Relaxed structures from a DFT study of BMe3 adsorbed on bare RuAl(110)

They can include metastable forms and reference structures, such as a clean host or a free molecule. Learned potentials proposed many of the starting structures, and made any amorphous part.

A slab (Al32BC3H9Ru32), relaxed in r2SCAN+rVV10 with the first 32 atoms held:
77
Lattice="11.9071 0 0 -5.9535 8.4196 0 0 0 27" pbc="T T F"
Al 1.488 0 5
Al 4.465 0 5
Al 7.442 0 5
Al 10.419 0 5
Ru 0 2.105 5
Ru 2.977 2.105 5
Ru 5.954 2.105 5
Ru 8.93 2.105 5
Al -1.488 4.21 5
Al 1.488 4.21 5
Al 4.465 4.21 5
Al 7.442 4.21 5
Ru -2.977 6.315 5
Ru 0 6.315 5
Ru 2.977 6.315 5
Ru 5.954 6.315 5
Ru 0 0 7.105
Ru 2.977 0 7.105
Ru 5.954 0 7.105
Ru 8.93 0 7.105
Al -1.488 2.105 7.105
Al 1.488 2.105 7.105
Al 4.465 2.105 7.105
Al 7.442 2.105 7.105
Ru -2.977 4.21 7.105
Ru 0 4.21 7.105
Ru 2.977 4.21 7.105
Ru 5.954 4.21 7.105
Al -4.465 6.315 7.105
Al -1.488 6.315 7.105
Al 1.488 6.315 7.105
Al 4.465 6.315 7.105
Al 1.487 0.002 9.195
Al 7.442 0.002 9.249
Al 10.41 -0.001 9.208
Ru 0.002 2.106 9.187
Ru 2.975 2.104 9.187
Ru 5.952 2.095 9.192
Ru 8.932 2.095 9.191
Al -1.49 4.212 9.19
Al 1.488 4.215 9.176
Al 4.465 4.212 9.19
Al 7.443 4.206 9.18
Ru -2.981 6.318 9.183
Ru 0.002 6.327 9.2
Ru 2.976 6.328 9.199
Ru 5.957 6.318 9.184
Al -1.478 8.418 9.209
Ru -0.006 0.007 11.274
Ru 2.98 0.006 11.272
Al -1.499 2.126 11.268
Al 1.488 2.08 11.289
Al 4.475 2.126 11.27
Al 7.443 2.094 11.254
Ru 0.017 4.188 11.272
Ru 2.957 4.189 11.269
Ru 5.976 4.222 11.271
Ru 8.911 4.225 11.279
Al -4.467 6.346 11.29
Al -1.498 6.302 11.256
Al 1.49 6.336 11.263
Al 4.475 6.297 11.26
Ru -0.029 8.411 11.437
Ru 3.01 8.412 11.433
H 9.665 0.312 13.112
H 5.229 0.353 13.11
B 1.483 7.664 13.39
H 0.588 5.496 13.606
H 2.369 5.494 13.612
C 0.128 8.412 13.826
C 2.844 8.403 13.824
C 1.478 6.088 13.869
H 8.603 0.921 14.345
H 6.287 0.921 14.361
H 3.44 7.748 14.466
H -0.483 7.759 14.454
H 1.474 6.144 14.967

The free adsorbate (BC3H9), relaxed in r2SCAN+rVV10:
13
BC3H9
B -0.004 0.003 0.018
C 0.014 -1.563 0.027
H -0.124 -1.862 1.077
H 0.946 -2.021 -0.308
H -0.827 -2.012 -0.508
C -1.368 0.773 0.06
H -1.348 1.64 0.726
H -1.53 1.193 -0.943
H -2.241 0.161 0.291
C 1.348 0.792 -0.063
H 1.286 1.858 0.165
H 1.716 0.7 -1.094
H 2.131 0.339 0.552

A slab (Al32BC3H9Ru32), relaxed in rev-vdW-DF2 with the first 32 atoms held:
77
Lattice="11.9714 0 0 -5.9857 8.465 0 0 0 27.1458" pbc="T T F"
Al 1.496 0 5.027
Al 4.489 0 5.027
Al 7.482 0 5.027
Al 10.475 0 5.027
Ru 0 2.116 5.027
Ru 2.993 2.116 5.027
Ru 5.986 2.116 5.027
Ru 8.978 2.116 5.027
Al -1.496 4.233 5.027
Al 1.496 4.233 5.027
Al 4.489 4.233 5.027
Al 7.482 4.233 5.027
Ru -2.993 6.349 5.027
Ru 0 6.349 5.027
Ru 2.993 6.349 5.027
Ru 5.986 6.349 5.027
Ru 0 0 7.143
Ru 2.993 0 7.143
Ru 5.986 0 7.143
Ru 8.978 0 7.143
Al -1.496 2.116 7.143
Al 1.496 2.116 7.143
Al 4.489 2.116 7.143
Al 7.482 2.116 7.143
Ru -2.993 4.233 7.143
Ru 0 4.233 7.143
Ru 2.993 4.233 7.143
Ru 5.986 4.233 7.143
Al -4.489 6.349 7.143
Al -1.496 6.349 7.143
Al 1.496 6.349 7.143
Al 4.489 6.349 7.143
Al 1.495 0.002 9.235
Ru 0.002 2.116 9.235
Ru 2.991 2.114 9.235
Ru 5.984 2.106 9.239
Ru 8.98 2.106 9.239
Al -1.498 4.235 9.232
Al 1.497 4.238 9.217
Al 4.49 4.235 9.231
Al 7.483 4.23 9.222
Ru -2.996 6.354 9.232
Ru 0.002 6.362 9.249
Ru 2.992 6.364 9.248
Ru 5.988 6.355 9.233
Al 7.482 0.001 9.299
Al 10.461 0 9.252
Al -1.482 8.463 9.253
Ru -0.005 0.009 11.315
Ru 2.995 0.005 11.313
Al -1.51 2.14 11.344
Al 4.5 2.14 11.347
Al 7.482 2.106 11.332
Ru 0.015 4.211 11.312
Ru 2.976 4.212 11.308
Ru 6.01 4.245 11.312
Ru 8.956 4.247 11.32
Al -1.504 6.331 11.339
Al 4.497 6.329 11.344
Al 1.498 6.364 11.342
Al 1.498 2.094 11.375
Al -4.492 6.379 11.374
Ru -0.031 8.454 11.484
Ru 3.027 8.455 11.481
H 9.723 0.326 13.167
H 5.245 0.358 13.162
B 1.49 7.74 13.468
H 0.595 5.57 13.713
H 2.385 5.573 13.723
C 6.117 0.034 13.885
C 8.837 0.03 13.884
C 1.488 6.173 13.974
H 6.318 0.988 14.394
H 8.643 0.992 14.38
H -0.474 7.855 14.543
H 3.443 7.853 14.558
H 1.481 6.246 15.081

A slab (Al32BC3H9Ru32), relaxed in vdW-DF2 with the first 32 atoms held:
77
Lattice="12.2309 0 0 -6.1155 8.6486 0 0 0 27.7344" pbc="T T F"
Al 1.528 0 5.136
Al 4.586 0 5.136
Al 7.644 0 5.136
Al 10.702 0 5.136
Ru 0 2.162 5.136
Ru 3.058 2.162 5.136
Ru 6.116 2.162 5.136
Ru 9.173 2.162 5.136
Al -1.529 4.324 5.136
Al 1.529 4.324 5.136
Al 4.586 4.324 5.136
Al 7.644 4.324 5.136
Ru -3.058 6.487 5.136
Ru 0 6.487 5.136
Ru 3.058 6.487 5.136
Ru 6.116 6.487 5.136
Ru 0 0 7.298
Ru 3.058 0 7.298
Ru 6.116 0 7.298
Ru 9.173 0 7.298
Al -1.528 2.162 7.298
Al 1.529 2.162 7.298
Al 4.586 2.162 7.298
Al 7.644 2.162 7.298
Ru -3.058 4.324 7.298
Ru 0 4.324 7.298
Ru 3.058 4.324 7.298
Ru 6.116 4.324 7.298
Al -4.586 6.487 7.298
Al -1.528 6.487 7.298
Al 1.529 6.487 7.298
Al 4.586 6.487 7.298
Al 1.529 0 9.43
Al 4.589 0 9.435
Al 7.644 0 9.445
Al 10.7 0.001 9.436
Ru 0.001 2.161 9.438
Ru 3.057 2.161 9.438
Ru 6.114 2.16 9.438
Ru 9.174 2.16 9.438
Al -1.529 4.324 9.432
Al 1.529 4.325 9.429
Al 4.587 4.324 9.432
Al 7.644 4.323 9.43
Ru -3.059 6.487 9.437
Ru -0.003 6.488 9.435
Ru 3.061 6.488 9.435
Ru 6.117 6.488 9.438
Ru 0.004 0 11.577
Ru 3.054 -0.001 11.577
Ru 6.104 0 11.598
Ru 9.184 0 11.598
Al -1.526 2.168 11.609
Al 1.529 2.162 11.615
Al 4.584 2.168 11.61
Al 7.644 2.161 11.601
Ru 0.003 4.323 11.579
Ru 3.055 4.324 11.578
Ru 6.118 4.325 11.579
Ru 9.171 4.325 11.58
Al -4.587 6.485 11.615
Al -1.532 6.48 11.606
Al 1.529 6.487 11.581
Al 4.59 6.48 11.607
H 6.022 0.002 14.124
H 3.131 8.641 14.109
H 2.374 5.741 15.049
H 0.591 5.77 15.084
C 0.164 8.618 15.206
C 2.902 8.577 15.196
B 1.522 7.819 15.31
H 6.327 1.013 15.528
C 1.498 6.249 15.467
H 9.01 0.962 15.553
H 3.753 8.046 15.634
H -0.689 8.128 15.684
H 1.517 6.042 16.55
